Relaxed structures: Fm-3m Cu(110) on I-42d CdSnP2(101)

9 cells of Cu(110) on 2 of CdSnP2(101), with [1-11] along [010]; the film is strained by −1.0% and −4.4% in the plane and +2.6% along its normal. The learned potential PET-MAD placed the film on the substrate, for up to three pairs of terminations. DFT then relaxed up to 6 Å on each side of the interface, with the rest of the substrate held and the rest of the film rigid, and the same atoms of each slab alone.

The interface (20 Cd, 90 Cu, 40 P and 20 Sn atoms), relaxed in r2SCAN+rVV10:
170
Lattice="5.9115 0 0 0 12.987 0 0 0 51.2" pbc="T T F"
P 2.355 7.151 6.594
Cd 2.759 9.719 7.363
P 1.536 12.006 7.404
Cd 5.034 3.222 7.506
P 3.956 5.86 7.523
Sn 3.137 1.017 8.032
Sn 0.231 7.298 8.201
P 1.375 2.85 8.813
P 4.79 9.378 8.832
Sn 0.167 11.456 9.464
Sn 2.785 4.839 9.615
P 4.396 0.248 10.139
P 1.484 6.83 10.311
Cd 3.107 8.804 10.781
Cd 5.879 2.18 10.88
P 4.369 4.184 11.483
P 1.477 10.684 11.505
Cd 0 6.143 12.172
Cd 2.956 12.637 12.172
P 1.478 1.631 12.871
P 4.434 8.124 12.871
Sn 2.956 3.569 13.488
Sn 0 10.063 13.488
P 1.524 5.529 14.146
P 4.48 12.022 14.146
Sn 0 0.995 14.804
Sn 2.956 7.489 14.804
P 4.434 2.934 15.42
P 1.478 9.427 15.42
Cd 0 4.915 16.119
Cd 2.956 11.408 16.119
P 1.431 0.381 16.777
P 4.387 6.874 16.777
Cd 2.956 2.341 17.435
Cd 0 8.834 17.435
P 1.478 4.321 18.135
P 4.434 10.815 18.135
Sn 2.956 6.26 18.751
Sn 0 12.753 18.751
P 4.48 1.726 19.409
P 1.524 8.22 19.409
Sn 0 3.686 20.067
Sn 2.956 10.179 20.067
P 4.434 5.625 20.684
P 1.478 12.118 20.684
Cd 2.956 1.112 21.383
Cd 0 7.605 21.383
P 1.431 3.072 22.041
P 4.387 9.565 22.041
Cd 2.956 5.031 22.699
Cd 0 11.525 22.699
P 4.434 0.519 23.398
P 1.478 7.012 23.398
Sn 0 2.457 24.015
Sn 2.956 8.951 24.015
P 4.48 4.417 24.673
P 1.524 10.911 24.673
Sn 0 6.377 25.331
Sn 2.956 12.87 25.331
P 1.478 1.822 25.947
P 4.434 8.315 25.947
Cd 2.956 3.803 26.647
Cd 0 10.296 26.647
P 1.495 5.795 27.286
P 4.339 12.168 27.334
Cd 5.79 1.173 27.813
Cd 2.858 7.871 27.953
P 4.529 3.274 28.538
P 1.318 9.731 28.815
Sn 0.02 5.246 29.246
Sn 2.996 11.492 29.407
P 1.579 0.587 29.611
P 4.631 7.318 29.794
Sn 2.892 2.622 30.288
Sn 0.25 9.055 31.12
P 1.321 4.361 31.276
Cd 0.372 0.267 31.727
Cd 3.484 6.319 31.724
P 3.936 10.621 31.791
P 4.186 1.873 32.288
Cu 0.231 2.983 32.873
Cu 2.006 9.888 32.987
Cu 3.927 12.651 33.035
Cu 5.846 11.157 33.15
Cu 5.881 6.995 33.177
Cu 3.975 8.524 33.176
Cu 2.117 1.31 33.339
Cu 3.897 4.021 33.279
Cu 1.784 5.365 33.261
Cu 0.041 0.541 34.419
Cu 3.894 6.249 34.393
Cu 1.977 7.691 34.374
Cu 1.902 12.012 34.367
Cu 0.038 9.133 34.474
Cu 3.891 10.599 34.505
Cu 4.006 1.964 34.609
Cu 1.927 3.357 34.636
Cu 5.823 4.816 34.583
Cu 5.9 6.994 35.745
Cu 3.931 8.424 35.727
Cu 1.953 9.863 35.723
Cu 5.886 11.314 35.732
Cu 3.913 12.747 35.712
Cu 1.951 1.185 35.834
Cu 5.906 2.659 35.844
Cu 1.953 5.567 35.776
Cu 3.909 4.122 35.855
Cu 5.87 0.467 37.038
Cu 3.936 6.292 37.04
Cu 1.96 7.723 37.029
Cu 5.893 9.156 37.05
Cu 1.952 12.013 37.035
Cu 3.916 1.927 37.087
Cu 1.957 3.381 37.13
Cu 5.906 4.838 37.101
Cu 3.919 10.585 37.054
Cu 1.965 5.563 38.347
Cu 5.903 7.002 38.343
Cu 3.923 8.433 38.344
Cu 1.949 9.867 38.338
Cu 5.892 11.313 38.333
Cu 3.916 12.748 38.347
Cu 1.94 1.192 38.359
Cu 5.89 2.646 38.369
Cu 3.932 4.114 38.377
Cu 5.894 0.492 39.648
Cu 3.923 1.935 39.648
Cu 1.953 3.378 39.648
Cu 5.894 4.821 39.648
Cu 3.923 6.264 39.648
Cu 1.953 7.707 39.648
Cu 5.894 9.15 39.648
Cu 3.923 10.593 39.648
Cu 1.953 12.036 39.648
Cu 1.953 1.214 40.917
Cu 5.894 2.657 40.917
Cu 3.924 4.1 40.917
Cu 1.953 5.543 40.917
Cu 5.894 6.986 40.917
Cu 3.924 8.429 40.917
Cu 1.953 9.872 40.917
Cu 5.894 11.315 40.917
Cu 3.924 12.758 40.917
Cu 5.894 0.491 42.185
Cu 3.923 1.934 42.185
Cu 1.953 3.377 42.185
Cu 5.894 4.82 42.185
Cu 3.923 6.263 42.185
Cu 1.953 7.706 42.185
Cu 5.894 9.149 42.185
Cu 3.923 10.592 42.185
Cu 1.953 12.035 42.185
Cu 1.953 1.21 43.496
Cu 5.894 2.653 43.496
Cu 3.924 4.096 43.496
Cu 1.953 5.539 43.496
Cu 5.894 6.982 43.496
Cu 3.924 8.425 43.496
Cu 1.953 9.868 43.496
Cu 5.894 11.311 43.496
Cu 3.924 12.754 43.496
Cu 5.893 0.488 44.686
Cu 3.923 1.931 44.686
Cu 1.952 3.374 44.686
Cu 5.893 4.817 44.686
Cu 3.923 6.26 44.686
Cu 1.952 7.703 44.686
Cu 5.893 9.146 44.686
Cu 3.923 10.589 44.686
Cu 1.952 12.032 44.686

The slab of I-42d CdSnP2(101) alone (20 Cd, 40 P and 20 Sn atoms), relaxed in r2SCAN+rVV10:
80
Lattice="5.9115 0 0 0 12.987 0 0 0 40.32" pbc="T T F"
P 2.355 7.151 7.349
Cd 2.759 9.719 8.118
P 1.536 12.006 8.159
Cd 5.034 3.222 8.261
P 3.956 5.86 8.278
Sn 3.137 1.017 8.787
Sn 0.231 7.298 8.956
P 1.375 2.85 9.568
P 4.79 9.378 9.587
Sn 0.167 11.456 10.219
Sn 2.785 4.839 10.37
P 4.396 0.248 10.894
P 1.484 6.83 11.066
Cd 3.107 8.804 11.536
Cd 5.879 2.18 11.634
P 4.369 4.184 12.238
P 1.477 10.684 12.26
Cd 0 6.143 12.927
Cd 2.956 12.637 12.927
P 1.478 1.631 13.626
P 4.434 8.124 13.626
Sn 2.956 3.569 14.243
Sn 0 10.063 14.243
P 1.524 5.529 14.901
P 4.48 12.022 14.901
Sn 0 0.995 15.559
Sn 2.956 7.489 15.559
P 4.434 2.934 16.175
P 1.478 9.427 16.175
Cd 0 4.915 16.875
Cd 2.956 11.408 16.875
P 1.431 0.381 17.532
P 4.387 6.874 17.532
Cd 2.956 2.341 18.19
Cd 0 8.834 18.19
P 1.478 4.321 18.89
P 4.434 10.815 18.89
Sn 2.956 6.26 19.506
Sn 0 12.753 19.506
P 4.48 1.726 20.164
P 1.524 8.22 20.164
Sn 0 3.686 20.822
Sn 2.956 10.179 20.822
P 4.434 5.625 21.439
P 1.478 12.118 21.439
Cd 2.956 1.112 22.138
Cd 0 7.605 22.138
P 1.431 3.072 22.796
P 4.387 9.565 22.796
Cd 2.956 5.031 23.454
Cd 0 11.525 23.454
P 4.434 0.519 24.153
P 1.478 7.012 24.153
Sn 0 2.457 24.77
Sn 2.956 8.951 24.77
P 4.48 4.417 25.428
P 1.524 10.911 25.428
Sn 0 6.377 26.086
Sn 2.956 12.87 26.086
P 1.478 1.822 26.702
P 4.434 8.315 26.702
Cd 2.956 3.803 27.402
Cd 0 10.296 27.402
P 1.413 5.765 28.105
P 4.429 12.25 28.077
Cd 2.946 7.761 28.708
Cd 0.168 1.133 28.798
P 4.433 3.111 29.258
P 1.456 9.707 29.425
Sn 5.748 5.079 29.962
Sn 3.136 11.47 30.12
P 1.844 0.561 30.751
P 4.345 7.064 30.771
Sn 3.193 2.636 31.366
Sn 0.163 8.93 31.511
P 1.017 4.079 32.059
Cd 2.093 6.804 32.099
Cd 5.712 0.224 32.201
P 4.5 10.913 32.201
P 5.309 2.772 32.982

The strained slab of Fm-3m Cu(110) alone (90 Cu atoms), relaxed in r2SCAN+rVV10:
90
Lattice="5.9115 0 0 0 12.987 0 0 0 25.6" pbc="T T F"
Cu 1.958 1.213 7.057
Cu 5.899 2.656 7.058
Cu 3.928 4.098 7.058
Cu 1.957 5.541 7.057
Cu 5.898 6.984 7.058
Cu 3.927 8.427 7.058
Cu 1.957 9.871 7.058
Cu 5.899 11.314 7.058
Cu 3.928 12.757 7.057
Cu 5.899 0.491 8.247
Cu 3.928 1.934 8.247
Cu 1.957 3.377 8.248
Cu 5.898 4.82 8.248
Cu 3.927 6.263 8.247
Cu 1.957 7.706 8.247
Cu 5.898 9.149 8.247
Cu 3.928 10.592 8.248
Cu 1.958 12.036 8.247
Cu 1.957 1.213 9.58
Cu 5.898 2.656 9.58
Cu 3.928 4.099 9.581
Cu 1.957 5.542 9.581
Cu 5.898 6.985 9.58
Cu 3.927 8.428 9.58
Cu 1.957 9.871 9.58
Cu 5.898 11.314 9.58
Cu 3.928 12.757 9.58
Cu 5.898 0.492 10.852
Cu 3.927 1.935 10.852
Cu 1.957 3.378 10.852
Cu 5.898 4.821 10.852
Cu 3.927 6.264 10.852
Cu 1.957 7.707 10.852
Cu 5.898 9.15 10.852
Cu 3.928 10.593 10.852
Cu 1.957 12.036 10.852
Cu 1.957 1.214 12.148
Cu 5.898 2.657 12.147
Cu 3.927 4.1 12.147
Cu 1.957 5.543 12.148
Cu 5.898 6.986 12.147
Cu 3.927 8.429 12.147
Cu 1.957 9.872 12.147
Cu 5.898 11.315 12.147
Cu 3.927 12.758 12.147
Cu 5.898 0.492 13.438
Cu 3.927 1.935 13.438
Cu 1.957 3.378 13.438
Cu 5.898 4.821 13.438
Cu 3.927 6.264 13.438
Cu 1.957 7.707 13.438
Cu 5.898 9.15 13.438
Cu 3.927 10.593 13.438
Cu 1.957 12.036 13.438
Cu 1.957 1.214 14.707
Cu 5.898 2.657 14.707
Cu 3.927 4.1 14.707
Cu 1.957 5.543 14.707
Cu 5.898 6.986 14.707
Cu 3.927 8.429 14.707
Cu 1.957 9.872 14.707
Cu 5.898 11.315 14.707
Cu 3.927 12.758 14.707
Cu 5.898 0.491 15.976
Cu 3.927 1.934 15.976
Cu 1.957 3.377 15.976
Cu 5.898 4.82 15.976
Cu 3.927 6.263 15.976
Cu 1.957 7.706 15.976
Cu 5.898 9.149 15.976
Cu 3.927 10.592 15.976
Cu 1.957 12.035 15.976
Cu 1.957 1.21 17.286
Cu 5.898 2.653 17.286
Cu 3.927 4.096 17.286
Cu 1.957 5.539 17.286
Cu 5.898 6.982 17.286
Cu 3.927 8.425 17.286
Cu 1.957 9.868 17.286
Cu 5.898 11.311 17.286
Cu 3.927 12.754 17.286
Cu 5.897 0.488 18.477
Cu 3.927 1.931 18.477
Cu 1.956 3.374 18.477
Cu 5.897 4.817 18.477
Cu 3.927 6.26 18.477
Cu 1.956 7.703 18.477
Cu 5.897 9.146 18.477
Cu 3.927 10.589 18.477
Cu 1.956 12.032 18.477

The interface (20 Cd, 90 Cu, 40 P and 20 Sn atoms), relaxed in r2SCAN+rVV10:
170
Lattice="5.9115 0 0 0 12.987 0 0 0 51.84" pbc="T T F"
P 1.097 8.113 6.715
Cd 2.901 6.565 7.17
Cd 2.492 9.853 7.957
P 1.277 12.086 8.146
P 4.625 5.204 8.251
Sn 0.013 7.31 8.838
Sn 2.622 0.808 9.333
P 1.445 2.951 9.259
P 4.441 9.287 9.508
Sn 5.848 11.264 10.136
Sn 2.991 4.752 10.155
P 4.498 0.296 10.842
P 1.492 6.703 10.804
Cd 0.086 2.338 11.416
Cd 2.928 8.699 11.507
P 1.413 10.689 12.118
P 4.399 4.187 12.154
Cd 0 6.143 12.795
Cd 2.956 12.637 12.795
P 1.478 1.631 13.494
P 4.434 8.124 13.494
Sn 2.956 3.569 14.111
Sn 0 10.063 14.111
P 1.524 5.529 14.768
P 4.48 12.022 14.768
Sn 0 0.995 15.427
Sn 2.956 7.489 15.427
P 4.434 2.934 16.043
P 1.478 9.427 16.043
Cd 0 4.915 16.742
Cd 2.956 11.408 16.742
P 1.431 0.381 17.4
P 4.387 6.874 17.4
Cd 2.956 2.341 18.058
Cd 0 8.834 18.058
P 1.478 4.321 18.758
P 4.434 10.815 18.758
Sn 2.956 6.26 19.374
Sn 0 12.753 19.374
P 4.48 1.726 20.032
P 1.524 8.22 20.032
Sn 0 3.686 20.69
Sn 2.956 10.179 20.69
P 4.434 5.625 21.307
P 1.478 12.118 21.307
Cd 2.956 1.112 22.006
Cd 0 7.605 22.006
P 1.431 3.072 22.664
P 4.387 9.565 22.664
Cd 2.956 5.031 23.322
Cd 0 11.525 23.322
P 4.434 0.519 24.021
P 1.478 7.012 24.021
Sn 0 2.457 24.638
Sn 2.956 8.951 24.638
P 4.48 4.417 25.296
P 1.524 10.911 25.296
Sn 0 6.377 25.954
Sn 2.956 12.87 25.954
P 1.478 1.822 26.57
P 4.434 8.315 26.57
Cd 2.956 3.803 27.27
Cd 0 10.296 27.27
P 1.527 5.879 27.873
P 4.306 12.148 27.951
Cd 5.739 1.167 28.358
Cd 3.086 7.802 28.804
P 4.561 3.261 29.195
P 1.388 9.678 29.324
Sn 5.899 5.392 29.769
Sn 2.973 11.491 30.045
P 1.429 0.519 30.206
Sn 2.778 2.575 30.835
P 4.511 7.15 31.053
P 1.974 4.905 31.409
Sn 0.274 9.041 31.526
Cd 0.067 12.918 32.197
Cd 5.6 4.16 32.397
P 3.787 10.244 32.363
P 3.802 1.39 32.819
Cu 3.749 7.87 33.365
Cu 1.854 9.396 33.514
Cu 5.765 6.563 33.597
Cu 5.725 10.736 33.632
Cu 3.719 12.175 33.639
Cu 1.85 5.106 33.675
Cu 1.851 0.749 33.898
Cu 5.717 2.084 33.917
Cu 3.681 3.503 33.888
Cu 3.824 5.792 34.904
Cu 1.851 7.252 34.891
Cu 5.757 8.62 34.905
Cu 3.74 10.018 34.943
Cu 5.75 4.357 35.043
Cu 1.752 11.479 34.972
Cu 5.736 12.891 35.037
Cu 1.748 2.888 35.127
Cu 3.744 1.367 35.212
Cu 1.863 5.091 36.236
Cu 5.79 6.509 36.231
Cu 3.788 7.909 36.198
Cu 1.782 9.343 36.241
Cu 5.697 10.739 36.266
Cu 3.718 12.174 36.296
Cu 1.747 0.657 36.4
Cu 5.732 2.134 36.402
Cu 3.783 3.613 36.366
Cu 3.748 1.403 37.645
Cu 1.813 2.875 37.635
Cu 5.785 4.344 37.579
Cu 3.816 5.79 37.558
Cu 1.826 7.21 37.559
Cu 5.733 8.616 37.562
Cu 3.741 10.034 37.569
Cu 1.76 11.477 37.592
Cu 5.683 12.916 37.602
Cu 1.776 0.678 38.895
Cu 5.738 2.14 38.895
Cu 3.789 3.604 38.886
Cu 1.826 5.046 38.851
Cu 5.761 6.479 38.868
Cu 3.773 7.908 38.87
Cu 1.783 9.338 38.872
Cu 5.717 10.773 38.867
Cu 3.74 12.209 38.885
Cu 3.766 1.413 40.172
Cu 1.796 2.856 40.172
Cu 5.737 4.299 40.172
Cu 3.766 5.742 40.172
Cu 1.796 7.185 40.172
Cu 5.737 8.628 40.172
Cu 3.766 10.071 40.172
Cu 1.796 11.514 40.172
Cu 5.737 12.957 40.172
Cu 1.796 0.691 41.441
Cu 5.737 2.134 41.441
Cu 3.766 3.577 41.441
Cu 1.796 5.02 41.441
Cu 5.737 6.463 41.441
Cu 3.766 7.906 41.441
Cu 1.796 9.349 41.441
Cu 5.737 10.792 41.441
Cu 3.766 12.235 41.441
Cu 3.766 1.411 42.71
Cu 1.796 2.854 42.71
Cu 5.737 4.298 42.71
Cu 3.766 5.74 42.71
Cu 1.796 7.184 42.71
Cu 5.737 8.627 42.71
Cu 3.766 10.069 42.71
Cu 1.796 11.512 42.71
Cu 5.737 12.956 42.71
Cu 1.796 0.687 44.02
Cu 5.737 2.13 44.02
Cu 3.766 3.573 44.02
Cu 1.796 5.016 44.02
Cu 5.737 6.459 44.02
Cu 3.766 7.902 44.02
Cu 1.796 9.345 44.02
Cu 5.737 10.788 44.02
Cu 3.766 12.231 44.02
Cu 3.766 1.408 45.211
Cu 1.795 2.851 45.211
Cu 5.736 4.294 45.211
Cu 3.766 5.737 45.211
Cu 1.795 7.18 45.211
Cu 5.736 8.623 45.211
Cu 3.766 10.066 45.211
Cu 1.795 11.509 45.211
Cu 5.736 12.952 45.211

The slab of I-42d CdSnP2(101) alone (20 Cd, 40 P and 20 Sn atoms), relaxed in r2SCAN+rVV10:
80
Lattice="5.9115 0 0 0 12.987 0 0 0 40.32" pbc="T T F"
P 1.097 8.113 6.845
Cd 2.901 6.565 7.301
Cd 2.492 9.853 8.088
P 1.277 12.086 8.276
P 4.625 5.204 8.382
Sn 0.013 7.31 8.969
P 1.445 2.951 9.39
Sn 2.622 0.808 9.463
P 4.441 9.287 9.639
Sn 2.991 4.752 10.285
Sn 5.848 11.264 10.267
P 1.492 6.703 10.934
P 4.498 0.296 10.972
Cd 0.086 2.338 11.546
Cd 2.928 8.699 11.638
P 1.413 10.689 12.248
P 4.399 4.187 12.284
Cd 0 6.143 12.925
Cd 2.956 12.637 12.925
P 1.478 1.631 13.624
P 4.434 8.124 13.624
Sn 2.956 3.569 14.241
Sn 0 10.063 14.241
P 1.524 5.529 14.899
P 4.48 12.022 14.899
Sn 0 0.995 15.557
Sn 2.956 7.489 15.557
P 4.434 2.934 16.174
P 1.478 9.427 16.174
Cd 0 4.915 16.873
Cd 2.956 11.408 16.873
P 1.431 0.381 17.531
P 4.387 6.874 17.531
Cd 2.956 2.341 18.189
Cd 0 8.834 18.189
P 1.478 4.321 18.888
P 4.434 10.815 18.888
Sn 2.956 6.26 19.505
Sn 0 12.753 19.505
P 4.48 1.726 20.162
P 1.524 8.22 20.162
Sn 0 3.686 20.82
Sn 2.956 10.179 20.82
P 4.434 5.625 21.437
P 1.478 12.118 21.437
Cd 2.956 1.112 22.136
Cd 0 7.605 22.136
P 1.431 3.072 22.794
P 4.387 9.565 22.794
Cd 2.956 5.031 23.452
Cd 0 11.525 23.452
P 4.434 0.519 24.152
P 1.478 7.012 24.152
Sn 0 2.457 24.768
Sn 2.956 8.951 24.768
P 4.48 4.417 25.426
P 1.524 10.911 25.426
Sn 0 6.377 26.084
Sn 2.956 12.87 26.084
P 1.478 1.822 26.701
P 4.434 8.315 26.701
Cd 2.956 3.803 27.4
Cd 0 10.296 27.4
P 1.442 5.764 28.046
P 4.369 12.247 28.075
Cd 5.891 1.245 28.693
Cd 3.05 7.61 28.782
P 4.444 3.232 29.393
P 1.55 9.653 29.355
Sn 0.031 5.179 30.043
Sn 2.9 11.675 30.056
P 1.485 0.653 30.692
Sn 5.558 9.148 30.832
P 4.401 6.994 30.933
Sn 2.966 2.627 31.366
P 1.659 4.733 31.949
P 4.233 10.855 32.044
Cd 5.44 0.109 32.232
Cd 5.847 3.386 33.039
P 4.053 1.835 33.493
